Relaxed crystal structures

CaAl2SiO6 (Cc), relaxed in r2SCAN:
{"group": "Cc", "cell": {"a": 9.632, "b": 8.631, "c": 5.268, "beta": 105.91}, "sites": [["Ca", "4a", 0, 0.3134, 0.25], ["Al", "4a", -0.0081, 0.9108, 0.2291], ["Si", "4a", 0.2777, 0.0963, 0.2081], ["Al", "4a", 0.7028, 0.9019, 0.7804], ["O", "4a", 0.1027, 0.0898, 0.116], ["O", "4a", 0.8935, 0.9266, 0.8667], ["O", "4a", 0.3598, 0.2576, 0.2873], ["O", "4a", 0.6281, 0.7226, 0.6698], ["O", "4a", 0.3374, 0.0111, 0.9786], ["O", "4a", 0.6263, 0.9742, 0.017]]}

Al2Si2O5F4 (Cm), relaxed in r2SCAN:
{"group": "Cm", "cell": {"a": 5.086, "b": 8.654, "c": 7.278, "beta": 105.07}, "sites": [["Al", "4b", 0, 0.1691, 0], ["Si", "4b", 0.039, 0.3287, 0.616], ["O", "2a", 0.4316, 0, 0.5571], ["O", "4b", 0.1391, 0.3098, 0.8488], ["O", "4b", 0.2954, 0.2909, 0.5331], ["F", "2a", 0.0748, 0, 0.8624], ["F", "2a", 0.943, 0, 0.1383], ["F", "4b", 0.3542, 0.195, 0.1399]]}

AlSi2O5F (P1), relaxed in r2SCAN:
{"group": "P1", "cell": {"a": 5.117, "b": 5.119, "c": 9.517, "alpha": 87.02, "beta": 98.09, "gamma": 118.85}, "sites": [["Al", "1a", 0.833, 0.167, 0], ["Al", "1a", 0.1758, 0.8243, 0], ["Si", "1a", 0.7868, 0.5024, 0.7143], ["Si", "1a", 0.4412, 0.8476, 0.714], ["Si", "1a", 0.2165, 0.483, 0.2864], ["Si", "1a", 0.5611, 0.1384, 0.2868], ["O", "1a", 0.8705, 0.4978, 0.8872], ["O", "1a", 0.4793, 0.8896, 0.8871], ["O", "1a", 0.1432, 0.4933, 0.1131], ["O", "1a", 0.5292, 0.1062, 0.1134], ["O", "1a", 0.5421, 0.6129, 0.6734], ["O", "1a", 1.093, 0.7264, 0.6508], ["O", "1a", 0.6494, 0.1695, 0.6506], ["O", "1a", 0.3534, 0.2647, 0.3313], ["O", "1a", 0.4481, 0.8098, 0.351], ["O", "1a", 0.9036, 0.3553, 0.3503], ["F", "1a", 0.0883, 0.1045, 0.8971], ["F", "1a", 0.9148, 0.8814, 0.1019]]}

Al2SiO4F2 (Fdd2), relaxed in r2SCAN:
{"group": "Fdd2", "cell": {"a": 5.252, "b": 16.822, "c": 7.964}, "sites": [["Si", "8a", 0, 0, 0], ["Al", "16b", 0.5033, 0.0821, 0.8566], ["O", "16b", 0.2586, -0.0012, 0.884], ["O", "16b", 0.9825, 0.0791, 0.1213], ["F", "16b", 0.2466, 0.1522, 0.8323]]}

Al2Si3O8F2 (Cm), relaxed in r2SCAN:
{"group": "Cm", "cell": {"a": 4.992, "b": 8.528, "c": 9.751, "beta": 112.77}, "sites": [["Al", "4b", 0, 0.3307, 0], ["Si", "2a", 0.1194, 0, 0.1607], ["Si", "4b", 0.5881, 0.1726, 0.6975], ["O", "2a", 0.7625, 0, 0.1051], ["O", "4b", 0.2373, 0.159, 0.105], ["O", "4b", 0.7068, 0.1969, 0.8783], ["O", "2a", 0.6622, 0, 0.6585], ["O", "4b", 0.2435, 0.2021, 0.6293], ["F", "2a", 0.2527, 0, 0.3356], ["F", "2a", 0.3078, 0, 0.8907]]}
